Relaxed crystal structures

LiCuZrS3 (Cmcm), relaxed in r2SCAN:
{"group": "Cmcm", "cell": {"a": 3.654, "b": 12.304, "c": 9.778}, "sites": [["Li", "4c", 0, 0.2478, 0.25], ["Cu", "4c", 0, 0.5252, 0.25], ["Zr", "4a", 0, 0, 0], ["S", "4c", 0, 0.9103, 0.25], ["S", "8f", 0, 0.3635, 0.5666]]}

NaCuTiS3 (Pnma), relaxed in r2SCAN:
{"group": "Pnma", "cell": {"a": 12.884, "b": 3.572, "c": 9.585}, "sites": [["Na", "4c", 0.234, 0.25, 0.4577], ["Ti", "4c", 0.0116, 0.25, 0.1742], ["Cu", "4c", 0.0114, 0.75, 0.4054], ["S", "4c", 0.0948, 0.25, 0.9347], ["S", "4c", 0.1335, 0.75, 0.2391], ["S", "4c", 0.901, 0.25, 0.3729]]}

BaCuSbTe3 (Pmn21), relaxed in r2SCAN:
{"group": "Pmn2_1", "cell": {"a": 9.063, "b": 9.252, "c": 9.903}, "sites": [["Ba", "2a", 0, 0.0944, 0.975], ["Ba", "2a", 0, 0.4268, 0.6698], ["Sb", "2a", 0, 0.9463, 0.5727], ["Sb", "2a", 0, 0.4979, 0.1579], ["Cu", "4b", 0.2478, 0.2838, 0.4313], ["Te", "2a", 0, 0.24, 0.306], ["Te", "2a", 0, 0.7709, 0.8069], ["Te", "4b", 0.2381, 0.1242, 0.6542], ["Te", "4b", 0.2753, 0.5707, 0.4726]]}

CuSnSbSe3 (Pmn21), relaxed in r2SCAN:
{"group": "Pmn2_1", "cell": {"a": 7.894, "b": 8.695, "c": 9.532}, "sites": [["Sn", "2a", 0, 0.0723, 0.995], ["Sn", "2a", 0, 0.4682, 0.6581], ["Sb", "2a", 0, 0.9274, 0.5326], ["Sb", "2a", 0, 0.5056, 0.1401], ["Cu", "4b", 0.2409, 0.2736, 0.4015], ["Se", "2a", 0, 0.2333, 0.2513], ["Se", "2a", 0, 0.7654, 0.7649], ["Se", "4b", 0.2472, 0.1102, 0.607], ["Se", "4b", 0.2513, 0.5471, 0.4661]]}

KCuTiS3 (C2/m), relaxed in r2SCAN:
{"group": "C2/m", "cell": {"a": 6.211, "b": 10.926, "c": 7.927, "beta": 105.6}, "sites": [["K", "4h", 0, 0.3314, 0.5], ["Ti", "4g", 0, 0.1649, 0], ["Cu", "4i", 0.5592, 0, 0.1682], ["S", "4i", 0.2063, 0, 0.1892], ["S", "8j", 0.2381, 0.3223, 0.1825]]}

KCuTiS3 (Pnma), relaxed in r2SCAN:
{"group": "Pnma", "cell": {"a": 14.22, "b": 3.623, "c": 9.617}, "sites": [["K", "4c", 0.2367, 0.25, 0.4619], ["Ti", "4c", 0.0134, 0.25, 0.1719], ["Cu", "4c", 0.0126, 0.75, 0.4046], ["S", "4c", 0.0834, 0.25, 0.9315], ["S", "4c", 0.1233, 0.75, 0.2375], ["S", "4c", 0.9143, 0.25, 0.3707]]}

RbCuTiTe3 (C2221), relaxed in r2SCAN:
{"group": "C222_1", "cell": {"a": 10.482, "b": 12.974, "c": 6.016}, "sites": [["Rb", "4b", 0, 0.6645, 0.25], ["Ti", "4a", 0.1468, 0, 0], ["Cu", "4a", 0.861, 0, 0], ["Te", "4b", 0, 0.1236, 0.25], ["Te", "8c", 0.2815, 0.8841, 0.25]]}

KCuTiTe3 (C2221), relaxed in r2SCAN:
{"group": "C222_1", "cell": {"a": 10.29, "b": 12.93, "c": 5.968}, "sites": [["K", "4b", 0, 0.6582, 0.25], ["Ti", "4a", 0.1497, 0, 0], ["Cu", "4a", 0.8587, 0, 0], ["Te", "4b", 0, 0.1243, 0.25], ["Te", "8c", 0.2865, 0.8826, 0.2505]]}

RbCuTiTe3 (Pnna), relaxed in r2SCANh:
{"group": "Pnna", "cell": {"a": 12.996, "b": 6.021, "c": 10.493}, "sites": [["Rb", "4d", 0.9154, 0.25, 0.25], ["Ti", "4c", 0.25, 0, 0.3973], ["Cu", "4c", 0.25, 0, 0.1102], ["Te", "4d", 0.3724, 0.25, 0.25], ["Te", "8e", 0.1349, 0.2478, 0.5316]]}
